Relaxed structures from a DFT study of an O vacancy holding one H in amorphous In-Ga oxide (In:Ga = 2:1)

They can include metastable forms and reference structures, such as a clean host or a free molecule. Learned potentials proposed many of the starting structures, and made any amorphous part.

A periodic cell (Ga24HIn48O107, charge +1), relaxed in r2SCAN:
180
Lattice="13.2524 0 0 0 13.2524 0 0 0 13.2524" pbc="T T T"
O 4.827 3.325 0.012
O 9.832 6.742 0.046
O 13.168 0.921 0.156
O 6.628 10.921 0.175
O 10.475 2.192 0.542
Ga 12.24 2.668 0.632
O 11.971 4.598 0.59
Ga 0.536 5.238 0.634
Ga 10.161 4.994 0.735
O 11.771 11.382 0.699
In 4.071 0.216 0.785
Ga 3.772 7.519 0.832
O 4.83 9.063 0.762
O 1.778 3.91 0.943
O 9.385 9.594 0.909
O 1.104 10.151 0.879
O 3.295 11.596 1.001
O 7.366 6.807 1.219
Ga 12.468 12.933 1.302
O 4.477 5.938 1.43
O 8.378 12.722 1.367
O 2.74 1.632 1.49
In 3.737 3.903 1.636
In 9.95 11.34 1.84
O 7.527 2.48 1.938
In 9.177 7.742 1.885
In 0.68 8.315 1.913
Ga 1.777 11.374 2.046
In 9.334 1.263 2.114
O 0.774 6.24 2.118
In 6.564 11.449 2.197
O 2.814 8.275 2.274
O 12.877 2.462 2.365
Ga 5.983 6.539 2.387
O 5.34 13.174 2.418
O 9.643 5.362 2.451
O 11.08 13.232 2.523
O 11.315 7.783 2.611
O 0.574 12.722 2.601
In 1.402 1.534 3.127
O 4.62 3.085 3.299
O 5.563 8.001 3.394
Ga 4.046 9.176 3.367
O 8.034 10.622 3.426
In 6.203 1.648 3.461
O 2.659 10.868 3.543
In 8.245 4.343 3.642
O 6.339 5.221 3.622
O 10.041 2.701 3.717
O 0.189 9.452 3.67
O 10.839 10.787 3.747
Ga 11.646 9.126 3.833
O 5.288 10.578 3.751
Ga 11.878 2.914 3.87
In 1.107 5.15 3.946
O 8.704 7.713 3.89
O 8.746 0.361 4.105
In 10.821 6.216 4.074
O 12.273 4.675 4.199
In 4.106 12.349 4.24
O 3.302 5.553 4.372
In 12.088 12.556 4.351
O 2.714 0.642 4.476
O 1.597 3.182 4.478
Ga 4.855 4.525 4.528
In 7.144 8.905 4.486
O 12.523 1.384 4.815
O 7.466 2.779 4.796
O 5.764 0.194 4.887
In 9.038 11.688 4.923
Ga 9.028 1.871 5.132
O 0.767 6.888 5.061
O 3.364 8.857 5.148
O 9.423 5.181 5.23
In 1.548 10.217 5.231
O 11.227 8.014 5.332
O 0.158 11.718 5.735
In 3.021 2.251 5.79
In 2.711 6.962 5.837
O 4.697 3.47 5.996
O 3.208 11.518 6.134
O 10.735 12.252 6.068
O 8.724 9.891 6.177
O 6.17 8.781 6.394
O 6.801 5.863 6.551
Ga 8.593 5.862 6.691
In 12.966 7.667 6.723
Ga 10.068 8.701 6.679
In 4.439 9.904 6.699
In 6.184 0.169 6.834
In 12.846 1.533 6.85
O 9.836 1.79 6.77
O 8.172 12.425 6.785
O 1.3 8.99 6.988
O 4.216 1.041 7.266
O 1.603 1.5 7.385
O 4.061 6.716 7.394
Ga 5.875 7.16 7.375
Ga 9.898 0.025 7.468
O 12.229 3.398 7.468
O 1.519 5.812 7.469
Ga 7.61 10.734 7.473
O 5.818 11.427 7.474
O 9.09 7.451 7.56
O 11.644 9.239 7.566
In 12.42 11.523 7.582
In 2.709 12.841 7.673
O 6.936 1.752 7.849
O 11.987 6.216 7.846
In 5.189 2.935 7.985
Ga 13.241 4.886 7.967
O 11.787 0.287 8.075
O 9.237 4.849 8.149
In 10.346 3.067 8.445
O 3.277 3.794 8.359
H 6.148 4.55 8.581
Ga 3.013 5.698 8.643
O 1.147 11.59 8.574
O 3.885 9.778 8.692
In 1.791 9.521 9.033
O 9.179 0.031 9.163
O 6.135 7.542 9.155
O 7.477 10.166 9.17
O 11.103 11.09 9.165
In 1.871 2.636 9.342
In 10.497 6.115 9.391
O 0.629 4.297 9.593
In 7.559 4.575 9.642
Ga 11.501 9.354 9.566
In 5.375 11.024 9.64
O 3.57 12.607 9.631
O 2.406 7.583 9.728
In 7.495 1.14 9.796
O 8.741 2.85 9.83
In 8.029 8.231 9.756
O 10.189 8.133 9.943
O 5.512 2.343 10.112
O 13.222 8.952 10.08
O 0.854 1.07 10.234
O 4.006 5.656 10.223
O 11.056 4.027 10.336
O 8.51 6.226 10.499
In 4.456 7.703 10.548
In 10.567 12.489 10.546
O 6.292 12.734 10.525
In 1.625 12.394 10.634
O 12.114 6.348 10.823
In 4.492 0.749 10.981
O 11.03 1.194 11.035
O 2.974 2.731 11.146
Ga 12.784 4.548 11.086
In 4.61 4.029 11.271
In 1.049 7.415 11.343
O 4.884 9.816 11.328
O 1.775 10.449 11.371
O 12.774 12.28 11.366
Ga 12.756 0.996 11.499
O 6.658 4.411 11.613
In 9.792 2.717 11.738
O 11.05 9.706 11.733
O 7.931 8.918 11.819
O 9.171 11.783 11.919
O 8.063 1.438 11.991
O 13.104 2.928 12.119
O 0.892 5.488 12.127
O 5.843 7.36 12.118
O 2.806 0.255 12.218
In 11.237 7.656 12.152
Ga 9.287 10.024 12.362
In 7.589 6.181 12.457
O 2.841 7.889 12.524
In 12.986 10.399 12.458
In 7.39 12.708 12.564
Ga 6.177 9.196 12.657
In 1.883 2.189 12.84
In 3.221 10.047 12.835
O 5.668 0.749 12.854
O 8.848 4.234 12.957
O 13.088 8.173 13.027
In 6.856 2.753 13.16

A periodic cell (Ga24HIn48O107, charge +1), relaxed in HSE06:
180
Lattice="13.2524 0 0 0 13.2524 0 0 0 13.2524" pbc="T T T"
O 9.846 6.741 0.073
O 13.166 0.927 0.161
O 6.624 10.935 0.179
O 10.471 2.185 0.545
Ga 12.233 2.668 0.637
O 11.965 4.594 0.627
Ga 0.53 5.238 0.646
O 4.839 9.072 0.732
O 11.762 11.419 0.697
In 4.066 0.203 0.765
Ga 10.148 4.987 0.75
O 1.797 3.925 0.919
Ga 3.792 7.534 0.852
O 9.381 9.601 0.924
O 1.061 10.157 0.922
O 3.265 11.597 0.967
O 7.367 6.773 1.208
Ga 12.474 12.953 1.323
O 4.484 5.949 1.442
O 8.403 12.708 1.366
O 2.751 1.637 1.456
In 3.755 3.918 1.585
In 9.969 11.347 1.836
O 7.5 2.401 1.885
In 9.158 7.742 1.883
In 0.718 8.315 1.923
Ga 1.777 11.382 2.045
In 9.331 1.261 2.116
O 0.774 6.24 2.134
In 6.566 11.46 2.194
O 2.83 8.289 2.282
O 12.888 2.448 2.365
Ga 5.994 6.543 2.396
O 5.328 13.166 2.399
O 9.628 5.337 2.471
O 11.09 13.236 2.544
O 11.27 7.772 2.632
O 0.591 12.741 2.595
In 1.431 1.551 3.095
O 4.622 3.116 3.254
In 6.187 1.666 3.423
O 5.56 8.024 3.364
Ga 4.038 9.184 3.39
O 7.996 10.639 3.458
O 2.644 10.875 3.547
O 10.052 2.698 3.713
In 8.232 4.413 3.715
O 6.317 5.239 3.654
O 0.187 9.392 3.695
O 5.265 10.595 3.741
O 10.837 10.784 3.737
Ga 11.637 9.12 3.832
Ga 11.886 2.9 3.864
O 8.633 7.703 3.86
In 1.109 5.147 3.967
O 8.765 0.36 4.105
In 10.844 6.2 4.059
O 12.279 4.664 4.185
In 4.099 12.358 4.227
O 2.726 0.656 4.441
O 3.274 5.566 4.41
In 12.069 12.572 4.371
O 1.606 3.175 4.468
Ga 4.811 4.521 4.519
In 7.122 8.918 4.471
O 7.48 2.78 4.747
O 12.506 1.388 4.842
O 5.749 0.227 4.854
In 9.036 11.692 4.919
Ga 9.039 1.877 5.112
O 0.748 6.838 5.13
O 9.442 5.222 5.249
O 3.348 8.858 5.161
In 1.54 10.22 5.23
O 11.203 8.017 5.332
O 0.127 11.686 5.728
In 3.007 2.222 5.79
In 2.688 6.976 5.873
O 4.672 3.45 5.982
O 3.204 11.532 6.121
O 10.722 12.259 6.063
O 8.72 9.912 6.189
O 6.136 8.762 6.351
O 6.828 5.852 6.598
Ga 8.614 5.886 6.718
In 12.929 7.695 6.724
Ga 10.06 8.722 6.682
In 4.449 9.928 6.674
In 6.181 0.157 6.789
O 9.815 1.816 6.773
O 8.174 12.446 6.77
In 12.858 1.563 6.856
O 1.289 8.978 6.982
O 4.214 1.011 7.237
O 1.606 1.489 7.393
O 4.078 6.685 7.382
Ga 5.883 7.166 7.363
O 5.835 11.43 7.449
Ga 9.904 0.051 7.452
O 12.239 3.418 7.475
O 1.565 5.774 7.515
Ga 7.632 10.771 7.482
O 9.091 7.474 7.559
O 11.633 9.26 7.562
In 12.427 11.54 7.59
In 2.721 12.823 7.685
O 6.918 1.71 7.845
O 12.017 6.242 7.885
O 11.795 0.298 8.041
In 5.197 2.888 7.963
Ga 0.003 4.904 7.996
O 9.265 4.874 8.171
In 10.359 3.095 8.441
O 3.302 3.724 8.371
H 6.161 4.513 8.588
Ga 3.087 5.606 8.599
O 3.871 9.845 8.644
O 1.152 11.586 8.576
In 1.795 9.519 9.018
O 9.19 0.007 9.148
O 6.13 7.581 9.137
O 7.465 10.171 9.159
O 11.167 11.093 9.199
In 1.859 2.624 9.364
In 10.49 6.146 9.411
O 0.613 4.269 9.61
In 7.579 4.562 9.642
Ga 11.517 9.342 9.572
In 5.382 11.013 9.62
O 3.557 12.614 9.636
In 7.508 1.117 9.776
O 8.744 2.833 9.806
O 2.458 7.672 9.802
In 8.02 8.246 9.769
O 10.169 8.162 9.922
O 5.498 2.314 10.1
O 13.236 8.907 10.055
O 4.008 5.64 10.205
O 0.852 1.066 10.26
O 11.051 3.993 10.34
O 8.486 6.234 10.498
In 4.479 7.683 10.538
In 10.562 12.483 10.546
O 6.296 12.722 10.505
In 1.622 12.391 10.644
O 12.041 6.324 10.853
In 4.511 0.721 10.974
O 11.024 1.17 11.061
Ga 12.766 4.546 11.095
O 2.955 2.762 11.15
In 4.624 4.002 11.233
O 4.884 9.815 11.307
In 1.086 7.449 11.37
O 1.751 10.466 11.413
O 12.783 12.277 11.384
Ga 12.75 0.982 11.518
O 6.666 4.389 11.594
In 9.79 2.704 11.729
O 7.928 8.944 11.816
O 11.066 9.669 11.766
O 9.175 11.765 11.908
O 8.059 1.422 11.964
O 13.099 2.935 12.137
O 0.841 5.531 12.137
O 5.86 7.364 12.095
O 2.822 0.276 12.201
In 11.273 7.64 12.21
Ga 9.303 10.013 12.372
In 7.574 6.152 12.452
In 12.982 10.416 12.492
O 2.829 7.899 12.579
Ga 6.178 9.21 12.637
In 7.403 12.696 12.559
O 5.669 0.723 12.841
In 1.881 2.196 12.827
In 3.232 10.04 12.818
O 8.863 4.23 12.941
O 13.11 8.182 13.041
In 6.848 2.714 13.136
O 4.847 3.337 13.232

A periodic cell (Ga24HIn48O107, charge -1), relaxed in r2SCAN:
180
Lattice="13.2524 0 0 0 13.2524 0 0 0 13.2524" pbc="T T T"
O 4.889 3.407 0.014
O 9.856 6.704 0.037
O 6.676 10.917 0.118
O 13.093 0.935 0.225
O 10.431 2.359 0.598
Ga 0.548 5.262 0.598
Ga 12.217 2.747 0.716
O 11.983 4.677 0.68
O 4.851 9.077 0.74
O 11.757 11.345 0.728
In 4.069 0.218 0.813
Ga 10.149 4.943 0.758
Ga 3.842 7.502 0.823
O 1.744 3.888 0.891
O 9.413 9.553 0.858
O 1.105 10.125 0.882
O 3.281 11.596 1.021
O 7.416 6.768 1.257
O 8.441 12.768 1.264
Ga 12.437 12.895 1.336
O 2.721 1.654 1.461
O 4.51 5.917 1.452
In 3.692 3.878 1.592
In 9.241 7.734 1.864
In 0.724 8.281 1.92
In 9.925 11.282 1.891
O 7.581 2.534 1.964
In 9.363 1.253 2.117
O 0.844 6.209 2.116
Ga 1.766 11.351 2.061
O 2.869 8.259 2.24
In 6.646 11.445 2.158
O 5.45 13.216 2.327
O 12.873 2.488 2.424
Ga 6.018 6.493 2.413
O 9.652 5.315 2.472
O 11.371 7.75 2.631
O 0.56 12.712 2.607
O 11.072 13.215 2.55
In 1.408 1.521 3.115
O 4.668 3.059 3.197
O 8.246 10.661 3.238
Ga 4.125 9.156 3.309
In 6.224 1.612 3.434
O 5.665 7.979 3.418
O 5.197 10.645 3.395
In 8.257 4.265 3.628
O 2.603 10.873 3.564
O 6.368 5.21 3.701
O 0.273 9.363 3.691
O 10.054 2.691 3.768
O 10.963 10.74 3.762
O 8.909 7.698 3.894
Ga 11.733 9.069 3.881
Ga 11.893 2.907 3.952
In 1.115 5.124 3.959
O 8.758 0.309 4.07
In 10.785 6.22 4.118
In 4.135 12.281 4.207
O 12.266 4.683 4.265
O 3.325 5.511 4.278
O 2.769 0.614 4.387
In 12.15 12.51 4.365
O 1.619 3.156 4.475
Ga 4.824 4.439 4.46
In 7.262 8.543 4.708
O 5.817 0.113 4.812
O 7.462 2.724 4.811
O 12.538 1.354 4.851
In 9.089 11.581 4.902
Ga 9.019 1.792 5.118
O 0.915 6.841 5.116
O 3.459 8.828 5.07
O 9.313 5.228 5.257
In 1.638 10.138 5.266
O 11.399 7.949 5.402
O 0.19 11.611 5.75
In 2.983 2.139 5.817
In 2.889 6.952 5.767
O 6.52 10.059 5.822
O 4.681 3.403 5.936
O 10.787 12.271 6.05
O 3.342 11.418 6.08
O 6.955 6.948 6.331
O 9.064 9.867 6.255
Ga 8.558 6.075 6.677
O 8.226 12.388 6.707
In 6.254 0.13 6.753
O 9.818 1.745 6.757
In 13.173 7.546 6.831
Ga 10.325 8.699 6.78
In 4.592 9.852 6.824
In 12.813 1.467 6.905
O 4.258 0.952 7.14
O 1.474 8.936 7.059
O 1.569 1.411 7.348
O 4.142 6.303 7.299
Ga 7.566 10.661 7.267
O 12.144 3.356 7.406
Ga 5.584 7.505 7.525
Ga 9.871 13.228 7.454
O 1.491 5.74 7.556
In 12.418 11.493 7.583
O 9.353 7.44 7.692
O 11.893 9.162 7.684
O 5.863 11.617 7.736
In 2.924 12.598 7.741
O 6.973 1.72 7.805
In 5.203 2.819 7.913
O 12.04 6.121 7.867
Ga 13.242 4.735 8.018
O 11.738 0.237 8.144
O 9.071 4.891 8.06
In 10.228 3.12 8.337
O 3.284 3.576 8.318
H 6.179 4.537 8.351
Ga 3.049 5.415 8.537
O 1.061 11.647 8.628
O 3.66 10.672 8.782
O 7.497 10.004 8.996
O 9.124 0.021 9.146
In 1.813 9.661 9.112
O 11.033 11.022 9.129
In 1.981 2.313 9.339
In 10.512 6.096 9.347
O 6.146 7.342 9.287
O 3.084 0.285 9.579
O 0.655 4.04 9.582
In 7.469 4.627 9.588
Ga 11.548 9.349 9.647
In 8.094 8.163 9.719
In 5.623 10.941 9.699
In 7.465 1.155 9.781
O 8.684 2.898 9.784
O 2.518 7.824 9.801
O 10.266 8.089 10.046
O 5.545 2.378 10.075
O 11.037 4.019 10.243
O 3.843 5.594 10.206
O 0.011 9.012 10.229
O 0.72 1.175 10.521
O 8.552 6.191 10.487
In 10.531 12.461 10.489
O 6.212 12.766 10.578
In 4.447 7.575 10.682
In 1.521 12.501 10.656
O 12.165 6.29 10.796
In 4.477 0.837 11.049
Ga 12.828 4.494 11.035
O 10.875 1.149 11.146
O 2.999 2.724 11.202
In 4.605 4.028 11.268
In 1.096 7.411 11.331
O 4.934 9.743 11.291
O 1.794 10.584 11.427
O 12.657 12.266 11.393
O 6.636 4.471 11.547
Ga 12.576 0.98 11.64
In 9.753 2.793 11.679
O 7.929 8.87 11.782
O 11.064 9.694 11.76
O 9.09 11.728 11.801
O 8.045 1.488 11.967
O 0.946 5.474 12.085
In 11.271 7.609 12.132
O 12.976 2.974 12.203
O 5.833 7.301 12.234
O 2.81 0.226 12.285
Ga 9.282 10.004 12.334
In 7.629 6.182 12.459
O 2.885 7.871 12.53
In 12.987 10.382 12.47
In 7.401 12.751 12.566
Ga 6.205 9.185 12.657
In 1.797 2.139 12.794
In 3.234 10.06 12.847
O 5.671 0.813 12.877
O 8.797 4.263 12.944
O 13.116 8.112 13.04
In 6.877 2.783 13.184

A periodic cell (Ga24HIn48O107, charge -1), relaxed in HSE06:
180
Lattice="13.2524 0 0 0 13.2524 0 0 0 13.2524" pbc="T T T"
O 9.864 6.731 0.053
O 6.681 10.94 0.127
O 13.093 0.937 0.228
O 10.435 2.307 0.582
Ga 0.549 5.246 0.602
Ga 12.202 2.746 0.717
O 11.977 4.673 0.712
O 4.869 9.093 0.719
O 11.734 11.395 0.721
In 4.081 0.201 0.795
Ga 10.15 4.977 0.76
Ga 3.872 7.521 0.822
O 1.767 3.885 0.853
O 9.418 9.569 0.861
O 1.061 10.139 0.929
O 3.262 11.595 1.011
O 8.467 12.784 1.24
O 7.42 6.743 1.253
O 2.728 1.64 1.417
O 4.511 5.926 1.447
Ga 12.43 12.923 1.361
In 3.708 3.876 1.543
O 7.569 2.513 1.941
In 9.217 7.758 1.864
In 0.766 8.279 1.924
In 9.925 11.3 1.893
In 9.358 1.253 2.116
O 0.849 6.206 2.117
Ga 1.764 11.364 2.07
O 2.892 8.276 2.229
In 6.638 11.45 2.161
O 5.459 13.218 2.308
O 12.875 2.475 2.417
Ga 6.021 6.479 2.411
O 9.635 5.297 2.478
O 11.318 7.742 2.647
O 0.567 12.732 2.605
O 11.073 13.222 2.58
In 1.434 1.537 3.072
O 4.66 3.07 3.164
O 8.26 10.722 3.213
Ga 4.129 9.149 3.327
In 6.212 1.618 3.41
O 5.661 7.971 3.409
O 5.171 10.658 3.381
In 8.245 4.278 3.64
O 2.579 10.886 3.581
O 6.348 5.2 3.706
O 0.277 9.291 3.713
O 10.052 2.691 3.762
O 10.98 10.737 3.752
Ga 11.891 2.901 3.937
O 8.857 7.699 3.877
Ga 11.729 9.059 3.877
In 1.107 5.122 3.966
O 8.754 0.314 4.07
In 10.773 6.21 4.104
O 12.258 4.68 4.243
In 4.114 12.277 4.218
O 3.311 5.513 4.305
O 2.761 0.617 4.362
O 1.627 3.152 4.437
In 12.135 12.522 4.383
Ga 4.792 4.422 4.454
In 7.223 8.472 4.745
O 5.773 0.143 4.801
O 7.459 2.721 4.779
O 12.51 1.364 4.868
In 9.088 11.583 4.895
Ga 9.018 1.796 5.105
O 3.437 8.81 5.067
O 0.911 6.788 5.178
O 9.3 5.247 5.252
In 1.626 10.127 5.267
O 11.383 7.939 5.397
O 0.165 11.582 5.743
In 2.955 2.11 5.809
In 2.88 6.942 5.791
O 6.526 10.035 5.803
O 4.634 3.384 5.934
O 10.768 12.278 6.039
O 3.341 11.396 6.088
O 9.073 9.885 6.256
O 6.947 6.926 6.351
In 6.242 0.113 6.727
Ga 8.564 6.075 6.689
O 8.208 12.385 6.689
O 9.789 1.761 6.76
In 13.149 7.551 6.84
Ga 10.318 8.702 6.771
In 4.601 9.835 6.809
In 12.805 1.519 6.901
O 4.232 0.925 7.131
O 1.456 8.93 7.056
Ga 7.564 10.655 7.243
O 4.136 6.309 7.315
O 1.542 1.519 7.357
O 12.127 3.389 7.414
Ga 9.869 13.24 7.431
Ga 5.575 7.506 7.536
O 1.504 5.724 7.619
In 12.441 11.516 7.59
O 9.349 7.447 7.68
O 11.881 9.169 7.669
O 5.847 11.607 7.713
O 6.937 1.687 7.797
In 2.99 12.541 7.781
In 5.188 2.79 7.903
O 12.055 6.142 7.915
O 11.754 0.247 8.101
Ga 13.242 4.745 8.056
O 9.081 4.902 8.073
In 10.227 3.136 8.335
O 3.327 3.577 8.396
H 6.195 4.527 8.366
Ga 3.073 5.409 8.564
O 1.087 11.641 8.634
O 3.669 10.665 8.799
O 7.487 10 8.969
O 9.131 0.006 9.124
In 1.818 9.643 9.095
O 11.107 11.032 9.152
O 6.143 7.382 9.291
In 1.979 2.315 9.356
In 10.499 6.11 9.366
O 3.071 0.286 9.578
O 0.625 4.009 9.608
In 7.488 4.61 9.594
Ga 11.572 9.333 9.632
In 8.092 8.18 9.734
In 5.643 10.934 9.683
In 7.471 1.141 9.761
O 8.682 2.879 9.764
O 2.556 7.856 9.842
O 10.257 8.113 10.032
O 5.556 2.357 10.069
O 11.017 3.998 10.234
O 3.862 5.604 10.236
O 0.034 8.948 10.177
O 8.532 6.205 10.484
In 10.528 12.463 10.474
O 0.782 1.189 10.634
O 6.219 12.76 10.557
In 4.474 7.582 10.691
In 1.531 12.489 10.668
O 12.081 6.258 10.836
In 4.49 0.826 11.035
Ga 12.8 4.493 11.049
O 10.889 1.144 11.115
O 3.022 2.715 11.209
In 4.627 4.008 11.239
O 4.947 9.764 11.289
In 1.131 7.447 11.36
O 12.67 12.267 11.393
O 6.653 4.456 11.54
O 1.766 10.584 11.467
Ga 12.57 0.96 11.657
In 9.759 2.776 11.669
O 7.938 8.919 11.767
O 11.091 9.68 11.774
O 9.105 11.729 11.787
O 8.047 1.484 11.946
O 0.903 5.519 12.089
O 12.958 2.99 12.222
O 5.867 7.323 12.226
In 11.294 7.615 12.158
O 2.858 0.201 12.268
Ga 9.309 10.013 12.336
In 7.624 6.157 12.459
In 12.977 10.411 12.514
O 2.899 7.895 12.55
Ga 6.222 9.213 12.645
In 7.422 12.752 12.565
In 1.794 2.113 12.758
In 3.252 10.071 12.835
O 5.681 0.8 12.862
O 8.838 4.264 12.927
O 13.134 8.138 13.04
In 6.881 2.752 13.172
O 4.923 3.425 13.244

A periodic cell (Ga24HIn48O107, charge +1), relaxed in r2SCAN:
180
Lattice="13.2524 0 0 0 13.2524 0 0 0 13.2524" pbc="T T T"
O 4.766 3.223 0.017
O 9.832 6.732 0.035
O 13.162 0.911 0.159
O 6.653 10.894 0.175
O 10.483 2.211 0.55
Ga 12.256 2.667 0.641
O 11.989 4.602 0.594
Ga 0.547 5.248 0.639
Ga 10.176 4.983 0.716
O 4.832 9.059 0.75
O 11.777 11.38 0.707
In 4.07 0.238 0.794
Ga 3.778 7.515 0.828
O 9.416 9.575 0.882
O 1.12 10.171 0.88
O 1.76 3.901 0.959
O 3.324 11.598 1.004
O 7.366 6.771 1.205
Ga 12.474 12.932 1.319
O 4.478 5.927 1.424
O 8.382 12.728 1.351
O 2.704 1.607 1.515
In 3.717 3.897 1.619
In 9.941 11.329 1.83
In 9.161 7.733 1.865
In 0.695 8.329 1.912
O 7.526 2.514 1.953
Ga 1.796 11.395 2.041
In 9.337 1.262 2.099
O 0.767 6.251 2.125
In 6.552 11.467 2.182
O 2.82 8.282 2.265
O 12.897 2.458 2.374
O 9.646 5.357 2.427
Ga 5.986 6.542 2.379
O 5.334 13.187 2.437
O 11.075 13.228 2.529
O 11.308 7.78 2.591
O 0.58 12.724 2.622
In 1.418 1.546 3.203
O 4.609 3.076 3.279
O 5.562 8.015 3.366
Ga 4.047 9.187 3.361
O 8.046 10.654 3.388
In 6.215 1.65 3.488
In 8.225 4.313 3.549
O 2.671 10.885 3.543
O 10.039 2.696 3.703
O 6.324 5.246 3.652
O 0.184 9.448 3.668
O 10.835 10.781 3.739
Ga 11.638 9.12 3.819
O 5.302 10.582 3.779
Ga 11.873 2.897 3.861
O 8.678 7.734 3.866
In 1.092 5.15 3.951
In 10.837 6.204 4.031
O 8.699 0.395 4.088
O 12.265 4.658 4.195
O 3.258 5.594 4.348
In 4.101 12.382 4.251
In 12.094 12.543 4.347
In 7.135 8.949 4.447
O 1.627 3.209 4.544
Ga 4.774 4.533 4.451
O 2.753 0.703 4.555
O 12.546 1.379 4.808
O 7.468 2.819 4.811
O 5.774 0.197 4.907
In 9.027 11.725 4.902
Ga 9.023 1.892 5.13
O 0.715 6.882 5.066
O 3.356 8.863 5.138
O 9.4 5.178 5.16
In 1.544 10.217 5.223
O 11.193 8.001 5.311
O 0.154 11.703 5.736
In 2.655 6.992 5.848
In 3.066 2.336 5.902
O 4.799 3.59 6.011
O 10.73 12.267 6.045
O 8.688 9.93 6.146
O 3.205 11.54 6.129
O 6.13 8.718 6.342
H 6.404 5.037 6.466
O 6.857 5.887 6.591
Ga 10.031 8.726 6.636
In 4.462 9.945 6.65
Ga 8.764 5.852 6.686
In 12.92 7.664 6.732
In 12.844 1.537 6.848
O 9.857 1.801 6.753
O 8.185 12.466 6.779
In 6.161 0.2 6.861
O 1.301 8.951 6.963
O 4.232 1.105 7.314
O 4.069 6.62 7.34
O 1.592 1.488 7.404
Ga 5.8 7.233 7.411
Ga 9.901 0.04 7.457
O 12.226 3.391 7.493
O 1.504 5.813 7.468
O 8.967 7.5 7.455
O 11.607 9.243 7.533
Ga 7.652 10.797 7.492
O 5.841 11.428 7.453
In 12.418 11.517 7.583
In 2.721 12.866 7.668
O 6.97 1.74 7.868
O 11.959 6.22 7.881
Ga 13.221 4.893 7.982
O 11.787 0.278 8.069
In 5.307 3.068 8.077
O 9.299 4.851 8.126
O 3.257 3.749 8.273
In 10.34 3.045 8.471
Ga 3.004 5.641 8.62
O 3.902 9.756 8.636
O 1.154 11.576 8.557
In 1.806 9.508 9
O 7.477 10.136 9.147
O 9.191 0.028 9.159
O 6.109 7.528 9.167
O 11.112 11.068 9.167
In 1.866 2.624 9.339
In 7.366 4.559 9.513
In 10.486 6.046 9.492
O 0.646 4.31 9.597
Ga 11.492 9.321 9.556
In 5.379 10.987 9.623
O 3.571 12.561 9.621
O 2.424 7.581 9.718
In 7.512 1.149 9.816
O 8.737 2.884 9.839
In 8.025 8.197 9.75
O 10.168 8.098 9.88
O 13.229 8.914 10.02
O 0.847 1.056 10.235
O 5.504 2.28 10.171
O 3.995 5.608 10.197
O 11.085 4.028 10.359
O 8.45 6.167 10.451
In 10.584 12.49 10.532
O 6.312 12.692 10.515
In 4.427 7.656 10.592
In 1.616 12.378 10.616
O 12.128 6.351 10.87
In 4.506 0.677 10.984
O 11.032 1.199 11.035
O 2.93 2.753 11.143
Ga 12.817 4.544 11.106
In 4.599 3.988 11.283
In 1.05 7.417 11.321
O 4.88 9.796 11.319
O 1.762 10.436 11.371
O 12.767 12.273 11.362
Ga 12.756 0.995 11.505
In 9.78 2.726 11.73
O 6.627 4.362 11.668
O 11.067 9.669 11.703
O 7.931 8.912 11.797
O 9.199 11.764 11.91
O 8.074 1.416 12
O 13.118 2.923 12.13
O 0.922 5.497 12.136
O 5.851 7.34 12.118
O 2.81 0.245 12.214
In 11.274 7.651 12.214
Ga 9.3 10.002 12.335
In 7.585 6.122 12.433
O 2.855 7.877 12.509
In 12.989 10.411 12.465
In 7.409 12.675 12.544
Ga 6.182 9.18 12.646
In 1.887 2.177 12.849
In 3.223 10.05 12.829
O 5.689 0.697 12.867
O 8.858 4.234 12.951
O 13.124 8.191 13.034
In 6.828 2.715 13.151
